Relaxed structures from a DFT study of interstitial O in amorphous Ga2O3

They can include metastable forms and reference structures, such as a clean host or a free molecule. Learned potentials proposed many of the starting structures, and made any amorphous part.

A periodic cell (Ga72O109, charge -2), relaxed in HSE06:
181
Lattice="12.9124 0 0 0 12.9124 0 0 0 12.9124" pbc="T T T"
Ga 10.255 6.587 0.067
O 4.354 6.92 0.15
O 4.815 3.071 0.176
Ga 0.33 3.389 0.682
O 0.502 8.693 0.788
Ga 7.933 2.08 0.923
O 11.371 3.507 0.921
O 0.817 1.65 0.994
O 7.299 10.274 0.958
Ga 8.163 11.899 1.028
O 9.238 5.089 1.073
O 7.059 0.494 1.152
Ga 7.444 5.148 1.344
Ga 0.89 10.448 1.285
Ga 3.803 9.4 1.374
Ga 0.231 6.518 1.49
O 2.734 10.842 1.542
Ga 10.9 0.28 1.626
O 11.284 6.385 1.611
O 0.234 12.171 1.635
O 4.497 5.006 1.727
O 9.93 11.602 1.724
O 6.988 3.408 1.827
O 0.978 4.712 1.802
Ga 3.726 12.423 1.773
O 9.425 1.497 1.879
Ga 5.08 3.245 2.045
Ga 4.732 6.921 2.046
O 5.366 8.829 2.136
O 2.953 7.945 2.188
O 4.842 1.371 2.292
Ga 10.659 4.652 2.301
O 6.757 6.49 2.357
O 5.204 11.639 2.559
Ga 0.755 0.851 2.735
Ga 6.563 10.138 2.816
Ga 6.357 0.275 2.913
O 2.6 0.34 2.961
O 11.743 0.965 3.071
O 7.734 11.755 3.093
O 0.383 7.117 3.24
O 0.938 9.985 3.241
Ga 9.423 10.939 3.421
Ga 1.726 8.329 3.471
O 9.574 3.679 3.566
Ga 0.794 4.358 3.619
O 8.541 9.371 3.626
Ga 9.098 1.925 3.673
O 1.143 2.547 3.763
O 4.215 3.329 3.789
O 11.927 4.877 3.754
Ga 3.793 1.485 3.935
O 4.625 6.504 3.929
O 7.333 1.556 3.967
O 9.748 6.387 4.129
Ga 6.444 6.41 4.166
Ga 11.692 6.75 4.213
Ga 3.736 4.979 4.495
O 11.089 8.52 4.484
Ga 1.417 11.229 4.513
O 10.86 11.304 4.541
O 5.317 0.365 4.616
O 0.594 12.843 4.572
O 1.957 5.307 4.665
O 5.967 10.229 4.679
Ga 11.595 0.212 4.836
O 7.222 4.873 4.803
Ga 9.146 8.058 4.804
Ga 9.072 4.853 4.874
O 3.167 10.765 4.938
O 9.831 0.893 4.998
Ga 4.809 11.595 5.085
O 7.195 7.685 5.187
O 2.188 8.127 5.286
O 2.965 1.15 5.546
Ga 1.234 1.833 5.484
Ga 11.649 9.902 5.516
Ga 6.641 1.317 5.729
O 12.331 1.711 5.86
O 0.458 10.448 5.91
O 12.441 6.459 6.021
Ga 6.47 9.101 6.049
O 4.78 5.022 6.065
O 7.844 2.787 6.297
Ga 6.345 4.022 6.283
Ga 1.344 6.813 6.305
Ga 3.122 9.414 6.263
O 9.974 4.569 6.474
O 5.334 2.391 6.558
O 9.351 7.772 6.591
Ga 9.37 0.48 6.745
O 7.584 0.072 6.756
O 1.864 2.973 6.833
O 4.748 8.718 6.795
O 4.965 12.003 6.906
O 10.881 12.375 7.018
Ga 3.536 2.081 7.15
Ga 11.427 5.461 7.192
O 7.507 10.116 7.178
O 2.284 5.652 7.327
O 11.677 9.361 7.318
Ga 11.878 2.377 7.453
Ga 8.773 3.657 7.625
O 7.312 4.951 7.627
Ga 4.043 5.366 7.69
Ga 0.6 9.883 7.736
O 2.481 10.446 7.663
Ga 6.575 11.616 7.746
O 10.01 1.994 7.767
O 12.437 4.081 7.849
O 1.269 8.093 7.83
Ga 10.429 8.176 7.924
O 3.134 0.643 8.285
Ga 1.46 4.166 8.306
Ga 3.693 11.683 8.415
O 3.771 3.701 8.458
O 10.784 6.415 8.646
Ga 11.746 12.527 8.615
Ga 6.853 6.349 8.716
O 5.037 6.434 8.709
Ga 4.994 8.728 8.696
O 12.447 1.32 8.809
O 6.8 8.248 8.775
O 5.162 10.581 8.937
O 0.039 11.199 9.043
Ga 7.957 9.71 9.167
O 7.643 11.638 9.27
O 9.307 3.825 9.371
O 9.656 8.933 9.364
O 1.552 2.79 9.549
O 1.277 5.676 9.633
Ga 1.8 7.565 9.572
Ga 9.932 1.817 9.717
O 3.568 8.352 9.766
O 8.165 1.389 9.879
Ga 9.728 5.53 9.923
O 10.474 12.893 9.912
Ga 2.425 0.953 9.994
O 8.034 6.267 10.132
Ga 4.261 3.554 10.225
O 3.119 11.997 10.236
O 6.059 3.84 10.278
O 0.436 8.799 10.378
Ga 0.081 2.388 10.567
O 3.789 1.879 10.807
Ga 7.249 2.656 10.845
Ga 12.884 10.523 10.788
Ga 7.32 12.613 10.835
O 11.143 2.574 10.936
O 0.901 0.801 11.133
O 8.231 9.82 11.101
Ga 9.891 8.976 11.277
O 11.073 10.526 11.342
O 3.479 4.802 11.377
Ga 1.62 5.335 11.431
O 6.349 1.162 11.543
O 2.17 7.278 11.463
O 6.015 8.222 11.515
O 10.394 5.268 11.591
Ga 3.956 7.99 11.603
Ga 4.117 11.387 11.625
O 5.973 11.386 11.572
Ga 10.38 12.191 11.597
Ga 7.281 6.897 11.743
O 0.689 3.698 11.849
O 11.222 7.885 11.948
Ga 0.239 7.942 12.035
Ga 6.743 9.804 12.177
O 8.664 12.381 12.158
Ga 4.718 1.437 12.332
O 8.56 2.849 12.271
Ga 10.305 3.577 12.312
O 0.793 11.193 12.265
O 3.932 9.696 12.415
O 8.782 7.617 12.498
O 6.602 5.421 12.609
O 0.324 6.166 12.603
Ga 0.416 0.082 12.797
O 11.406 0.297 12.758
Ga 4.691 5.051 12.781
O 3.87 12.814 12.878
